Relaxed structures: Pnma Pt3Ge2(100) on Fm-3m Au(111)

2 cells of Pt3Ge2(100) on 14 of Au(111), with [010] along [2-31]; the film is strained by +1.6% and −3.2% in the plane and +0.9% along its normal. The learned potential PET-MAD placed the film on the substrate, for up to three pairs of terminations. DFT then relaxed up to 6 Å on each side of the interface, with the rest of the substrate held and the rest of the film rigid, and the same atoms of each slab alone.

The interface (70 Au, 32 Ge and 48 Pt atoms), relaxed in r2SCAN+rVV10:
150
Lattice="-1.4537 7.5535 0 -13.0831 -2.5178 0 0 0 35.84" pbc="T T F"
Au -13.082 -0.842 6.738
Au -10.174 -0.842 6.738
Au -7.267 -0.842 6.738
Au -11.628 1.676 6.738
Au -8.721 1.676 6.738
Au -5.813 1.676 6.738
Au -2.906 1.676 6.738
Au -13.082 4.194 6.738
Au -10.174 4.194 6.738
Au -7.267 4.194 6.738
Au -4.36 4.194 6.738
Au -1.452 4.194 6.738
Au -5.813 6.712 6.738
Au -2.906 6.712 6.738
Au -11.629 -0.004 9.166
Au -8.722 -0.004 9.166
Au -5.815 -0.004 9.166
Au -2.907 -0.004 9.166
Au -13.083 2.514 9.166
Au -10.176 2.514 9.166
Au -7.268 2.514 9.166
Au -4.361 2.514 9.166
Au -1.454 2.514 9.166
Au -11.629 5.032 9.166
Au -8.722 5.032 9.166
Au -5.815 5.032 9.166
Au -2.907 5.032 9.166
Au -1.454 7.55 9.166
Au -11.629 -1.679 11.537
Au -8.722 -1.679 11.537
Au -13.083 0.839 11.537
Au -10.176 0.839 11.537
Au -7.268 0.839 11.537
Au -4.361 0.839 11.537
Au -1.454 0.839 11.537
Au -11.629 3.357 11.537
Au -8.722 3.357 11.537
Au -5.815 3.357 11.537
Au -2.907 3.357 11.537
Au -7.268 5.875 11.537
Au -4.361 5.875 11.537
Au -1.454 5.875 11.537
Au -2.863 6.643 13.816
Au -5.809 6.682 13.832
Au -13.092 -0.844 13.88
Au -7.22 -0.849 13.881
Au -10.15 -0.745 13.85
Au -11.605 1.684 13.947
Au -5.82 1.732 13.927
Au -2.947 1.664 13.918
Au -1.419 4.145 13.932
Au -13.073 4.175 13.856
Au -10.206 4.158 13.854
Au -7.294 4.161 13.903
Au -8.689 1.697 13.981
Au -4.345 4.192 13.975
Au -2.768 -0.248 16.098
Au -11.696 5.267 16.088
Au -8.436 -0.095 16.248
Au -5.552 0.114 16.196
Au -8.935 4.786 16.204
Au -14.507 5.028 16.171
Au -6.03 5.023 16.238
Au -11.834 0.051 16.312
Au -1.604 2.372 16.315
Au -12.851 2.637 16.34
Au -2.655 4.943 16.325
Au -4.404 2.723 16.45
Au -10.039 2.21 16.533
Au -7.223 2.481 16.69
Pt -10.087 -0.478 18.415
Pt -3.571 0.855 18.392
Pt -10.931 4.17 18.396
Pt -4.403 5.523 18.401
Pt -13.288 -1.018 18.523
Pt -6.847 0.2 18.549
Pt -7.629 4.849 18.545
Pt -1.2 6.058 18.51
Ge -3.995 3.188 19.133
Ge -10.48 1.856 19.173
Ge -13.789 1.263 19.321
Ge -7.238 2.528 19.372
Ge -4.86 -0.9 19.573
Ge -1.643 -0.252 19.553
Ge -12.846 5.295 19.551
Ge -9.628 5.942 19.565
Pt -11.789 0.17 20.626
Pt -8.679 0.766 20.633
Pt -5.265 1.457 20.619
Pt -2.151 2.067 20.603
Pt -12.343 2.977 20.604
Pt -9.213 3.601 20.624
Pt -5.785 4.28 20.623
Pt -2.705 4.881 20.627
Pt -4.709 -0.896 22.07
Pt -1.768 -0.322 22.074
Pt -12.714 5.373 22.06
Pt -9.772 5.945 22.084
Ge -13.393 -0.774 22.447
Ge -14.18 3.305 22.445
Ge -6.846 0.471 22.471
Ge -7.634 4.579 22.465
Ge -10.183 0.154 22.638
Ge -3.633 1.436 22.627
Ge -10.848 3.619 22.629
Ge -4.297 4.898 22.645
Pt -12.323 1.546 23.011
Pt -8.703 2.242 23.028
Pt -5.776 2.811 23.012
Pt -2.154 3.506 23.028
Pt -11.717 -0.762 24.499
Pt -8.412 -0.127 24.516
Pt -5.175 0.497 24.499
Pt -1.87 1.132 24.516
Pt -12.624 3.916 24.499
Pt -9.309 4.554 24.517
Pt -6.082 5.175 24.499
Pt -2.768 5.813 24.517
Ge -12.159 1.575 25.502
Ge -8.865 2.214 25.543
Ge -5.617 2.834 25.502
Ge -2.323 3.473 25.543
Ge -13.052 -2.508 25.831
Ge -9.797 -1.884 25.786
Ge -6.511 -1.249 25.831
Ge -3.256 -0.625 25.786
Pt -13.487 -0.22 26.746
Pt -10.235 0.409 26.729
Pt -6.945 1.039 26.746
Pt -3.693 1.668 26.729
Pt -14.05 2.757 26.745
Pt -10.813 3.376 26.725
Pt -7.508 4.016 26.745
Pt -4.272 4.635 26.725
Pt -12.814 -2.464 28.393
Pt -10.035 -1.932 28.362
Pt -6.272 -1.205 28.393
Pt -3.493 -0.673 28.362
Ge -8.479 0.087 28.684
Ge -1.938 1.346 28.684
Ge -9.291 4.323 28.673
Ge -2.75 5.582 28.673
Ge -11.833 -0.05 28.774
Ge -5.291 1.209 28.774
Ge -12.462 3.207 28.781
Ge -5.921 4.466 28.781
Pt -10.244 1.947 29.02
Pt -7.511 2.47 29.025
Pt -3.703 3.206 29.02
Pt -0.97 3.729 29.025

The strained slab of Pnma Pt3Ge2(100) alone (32 Ge and 48 Pt atoms), relaxed in r2SCAN+rVV10:
80
Lattice="-1.4537 7.5535 0 -13.0831 -2.5178 0 0 0 24" pbc="T T F"
Pt -10.038 -0.448 6.773
Pt -3.497 0.81 6.773
Pt -10.956 4.246 6.77
Pt -4.413 5.504 6.771
Pt -13.338 -1.071 6.898
Pt -6.796 0.187 6.898
Pt -14.227 3.603 6.897
Pt -7.685 4.861 6.896
Ge -10.496 1.899 7.296
Ge -3.955 3.157 7.296
Ge -13.78 1.267 7.506
Ge -7.238 2.525 7.506
Ge -11.386 -2.181 7.797
Ge -4.844 -0.924 7.797
Ge -9.624 5.975 7.822
Ge -3.083 7.235 7.822
Pt -11.805 0.23 8.888
Pt -8.673 0.823 8.907
Pt -5.264 1.49 8.888
Pt -2.132 2.082 8.907
Pt -12.331 2.971 8.893
Pt -9.206 3.572 8.904
Pt -5.79 4.231 8.894
Pt -2.663 4.831 8.905
Pt -11.25 -2.159 10.285
Pt -8.305 -1.596 10.311
Pt -4.708 -0.9 10.285
Pt -1.764 -0.337 10.311
Ge -13.379 -0.799 10.713
Ge -6.838 0.46 10.713
Ge -14.174 3.337 10.71
Ge -7.632 4.596 10.71
Ge -10.162 0.146 10.857
Ge -3.621 1.405 10.857
Ge -10.838 3.655 10.861
Ge -4.296 4.914 10.861
Pt -12.305 1.551 11.261
Pt -8.683 2.25 11.289
Pt -5.764 2.81 11.261
Pt -2.142 3.509 11.289
Pt -11.709 -0.759 12.74
Pt -5.167 0.499 12.74
Pt -12.616 3.919 12.74
Pt -6.074 5.178 12.74
Pt -8.404 -0.124 12.757
Pt -1.862 1.135 12.757
Pt -9.301 4.557 12.758
Pt -2.76 5.816 12.758
Ge -12.151 1.578 13.743
Ge -5.609 2.837 13.743
Ge -8.857 2.217 13.784
Ge -2.316 3.476 13.784
Ge -9.789 -1.881 14.027
Ge -3.248 -0.622 14.027
Ge -13.044 -2.505 14.072
Ge -6.503 -1.246 14.072
Pt -13.479 -0.217 14.988
Pt -10.227 0.412 14.97
Pt -6.938 1.042 14.988
Pt -3.686 1.671 14.97
Pt -14.042 2.76 14.986
Pt -10.805 3.379 14.966
Pt -7.501 4.019 14.986
Pt -4.264 4.638 14.966
Pt -12.806 -2.461 16.634
Pt -10.027 -1.929 16.603
Pt -6.265 -1.202 16.634
Pt -3.485 -0.67 16.603
Ge -8.471 0.09 16.925
Ge -1.93 1.349 16.925
Ge -9.284 4.326 16.914
Ge -2.742 5.585 16.914
Ge -11.825 -0.047 17.015
Ge -5.283 1.212 17.015
Ge -12.454 3.21 17.022
Ge -5.913 4.468 17.022
Pt -10.236 1.95 17.261
Pt -7.503 2.473 17.266
Pt -3.695 3.209 17.261
Pt -0.962 3.732 17.266

The interface (70 Au, 32 Ge and 48 Pt atoms), relaxed in r2SCAN+rVV10:
150
Lattice="-1.4537 7.5535 0 -13.0831 -2.5178 0 0 0 35.84" pbc="T T F"
Au -13.082 -0.842 6.797
Au -10.174 -0.842 6.797
Au -7.267 -0.842 6.797
Au -11.628 1.676 6.797
Au -8.721 1.676 6.797
Au -5.813 1.676 6.797
Au -2.906 1.676 6.797
Au -13.082 4.194 6.797
Au -10.174 4.194 6.797
Au -7.267 4.194 6.797
Au -4.36 4.194 6.797
Au -1.452 4.194 6.797
Au -5.813 6.712 6.797
Au -2.906 6.712 6.797
Au -11.629 -0.004 9.225
Au -8.722 -0.004 9.225
Au -5.815 -0.004 9.225
Au -2.907 -0.004 9.225
Au -13.083 2.514 9.225
Au -10.176 2.514 9.225
Au -7.268 2.514 9.225
Au -4.361 2.514 9.225
Au -1.454 2.514 9.225
Au -11.629 5.032 9.225
Au -8.722 5.032 9.225
Au -5.815 5.032 9.225
Au -2.907 5.032 9.225
Au -1.454 7.55 9.225
Au -11.629 -1.679 11.596
Au -8.722 -1.679 11.596
Au -13.083 0.839 11.596
Au -10.176 0.839 11.596
Au -7.268 0.839 11.596
Au -4.361 0.839 11.596
Au -1.454 0.839 11.596
Au -11.629 3.357 11.596
Au -8.722 3.357 11.596
Au -5.815 3.357 11.596
Au -2.907 3.357 11.596
Au -7.268 5.875 11.596
Au -4.361 5.875 11.596
Au -1.454 5.875 11.596
Au -13.091 -0.871 13.945
Au -10.137 -0.867 13.899
Au -7.23 -0.872 13.914
Au -8.763 1.69 13.936
Au -5.85 1.689 13.882
Au -2.904 1.655 13.916
Au -11.643 1.753 13.931
Au -4.35 4.236 13.943
Au -5.765 6.671 13.944
Au -13.072 4.221 14.031
Au -10.149 4.211 14.039
Au -7.247 4.217 14.009
Au -1.431 4.237 13.959
Au -2.87 6.704 13.989
Au -11.564 0.009 16.092
Au -4.421 2.586 16.141
Au -8.593 -0.069 16.215
Au -5.684 -0.027 16.175
Au -1.508 2.557 16.222
Au -2.836 -0.002 16.334
Au -7.297 2.521 16.26
Au -10.17 2.589 16.406
Au -11.598 5.062 16.444
Au -2.9 5.058 16.408
Au -13.045 2.545 16.474
Au -14.498 5.035 16.5
Au -8.621 5.047 16.465
Au -5.772 5.033 16.645
Pt -10.081 0.594 18.428
Pt -12.905 -0.05 18.463
Pt -6.307 1.222 18.506
Pt -3.457 1.708 18.489
Ge -7.862 -0.772 18.765
Ge -8.465 2.529 18.775
Ge -1.986 3.779 18.772
Ge -11.052 -1.819 18.879
Ge -4.553 -0.605 18.921
Ge -1.308 0.461 18.852
Ge -11.884 2.316 18.949
Ge -5.306 3.546 18.922
Pt -10.339 4.344 19.034
Pt -14.053 3.651 19.093
Pt -7.542 4.91 19.14
Pt -3.799 5.648 19.077
Pt -9.509 -0.936 20.731
Pt -12.779 -1.574 20.814
Pt -6.28 -0.302 20.835
Pt -2.985 0.297 20.809
Pt -13.421 1.417 20.805
Pt -10.065 2.064 20.784
Pt -6.851 2.677 20.822
Pt -3.522 3.311 20.78
Ge -10.52 4.343 21.701
Ge -3.976 5.582 21.729
Ge -13.822 3.699 21.788
Ge -7.293 4.958 21.788
Ge -11.429 0.256 21.969
Ge -8.205 0.863 22.017
Ge -4.892 1.505 21.98
Ge -1.649 2.108 22.016
Pt -10.95 -2.091 22.994
Pt -7.768 -1.473 23.026
Pt -4.433 -0.847 23.011
Pt -1.205 -0.215 23.033
Pt -11.867 2.59 22.994
Pt -8.66 3.204 23.034
Pt -5.321 3.847 23.003
Pt -2.11 4.458 23.038
Pt -11.287 0.272 24.478
Pt -8.337 0.838 24.515
Pt -4.745 1.531 24.478
Pt -1.796 2.097 24.515
Ge -12.743 -1.822 24.911
Ge -6.202 -0.563 24.911
Ge -13.416 1.667 24.917
Ge -6.874 2.926 24.917
Ge -9.412 -1.485 25.026
Ge -2.871 -0.226 25.026
Ge -10.198 2.592 25.03
Ge -3.656 3.85 25.03
Pt -12.316 3.986 25.453
Pt -8.753 4.675 25.502
Pt -5.775 5.245 25.453
Pt -2.211 5.934 25.502
Pt -11.217 -1.148 26.876
Pt -7.858 -0.505 26.917
Pt -4.675 0.111 26.876
Pt -1.317 0.754 26.917
Pt -11.749 1.605 26.882
Pt -8.394 2.259 26.915
Pt -5.207 2.864 26.882
Pt -1.852 3.518 26.915
Ge -12.18 4.008 27.938
Ge -5.639 5.267 27.938
Ge -8.878 4.657 28.015
Ge -2.336 5.916 28.015
Ge -9.81 0.553 28.297
Ge -3.268 1.812 28.297
Ge -13.069 -0.073 28.418
Ge -6.528 1.185 28.418
Pt -12.584 -2.415 29.029
Pt -9.387 -1.794 28.964
Pt -6.043 -1.156 29.029
Pt -2.846 -0.535 28.964
Pt -13.501 2.281 29.025
Pt -10.277 2.894 28.959
Pt -6.959 3.54 29.025
Pt -3.736 4.153 28.959

The strained slab of Pnma Pt3Ge2(100) alone (32 Ge and 48 Pt atoms), relaxed in r2SCAN+rVV10:
80
Lattice="-1.4537 7.5535 0 -13.0831 -2.5178 0 0 0 24" pbc="T T F"
Pt -12.877 -0.036 6.748
Pt -10.037 0.511 6.734
Pt -6.335 1.223 6.748
Pt -3.496 1.77 6.734
Ge -7.857 -0.807 6.967
Ge -1.316 0.452 6.967
Ge -8.502 2.543 6.966
Ge -1.96 3.802 6.966
Ge -11.069 -1.817 7.08
Ge -4.528 -0.558 7.08
Ge -11.859 2.289 7.081
Ge -5.318 3.548 7.081
Pt -14.077 3.65 7.417
Pt -10.321 4.372 7.389
Pt -7.535 4.908 7.417
Pt -3.779 5.631 7.389
Pt -9.509 -0.95 9.026
Pt -2.967 0.309 9.026
Pt -10.087 2.063 9.026
Pt -3.545 3.322 9.026
Pt -12.807 -1.582 9.051
Pt -6.265 -0.323 9.051
Pt -13.387 1.425 9.051
Pt -6.846 2.684 9.051
Ge -13.824 3.699 10.005
Ge -10.525 4.333 9.954
Ge -7.282 4.957 10.005
Ge -3.983 5.592 9.954
Ge -11.432 0.243 10.199
Ge -8.2 0.864 10.235
Ge -4.891 1.502 10.199
Ge -1.658 2.123 10.235
Pt -10.972 -2.102 11.243
Pt -4.431 -0.843 11.243
Pt -11.876 2.591 11.243
Pt -5.335 3.85 11.243
Pt -7.754 -1.474 11.272
Pt -1.212 -0.215 11.272
Pt -8.653 3.203 11.274
Pt -2.112 4.462 11.274
Pt -11.292 0.272 12.711
Pt -8.342 0.838 12.748
Pt -4.75 1.531 12.711
Pt -1.8 2.097 12.748
Ge -12.748 -1.822 13.144
Ge -6.207 -0.563 13.144
Ge -13.42 1.668 13.15
Ge -6.879 2.926 13.15
Ge -9.417 -1.485 13.259
Ge -2.875 -0.226 13.259
Ge -10.202 2.592 13.263
Ge -3.661 3.85 13.263
Pt -12.321 3.986 13.686
Pt -8.758 4.675 13.735
Pt -5.779 5.245 13.686
Pt -2.216 5.934 13.735
Pt -11.221 -1.148 15.109
Pt -4.68 0.111 15.109
Pt -11.754 1.605 15.115
Pt -8.398 2.259 15.148
Pt -5.212 2.864 15.115
Pt -1.857 3.518 15.148
Pt -7.863 -0.505 15.15
Pt -1.322 0.754 15.15
Ge -12.185 4.009 16.171
Ge -8.883 4.657 16.249
Ge -5.644 5.268 16.171
Ge -2.341 5.916 16.249
Ge -9.814 0.553 16.53
Ge -3.273 1.812 16.53
Ge -13.074 -0.073 16.651
Ge -6.532 1.186 16.651
Pt -9.392 -1.794 17.197
Pt -2.85 -0.535 17.197
Pt -10.282 2.894 17.192
Pt -3.741 4.153 17.192
Pt -12.589 -2.415 17.262
Pt -6.047 -1.156 17.262
Pt -13.505 2.281 17.258
Pt -6.964 3.54 17.258
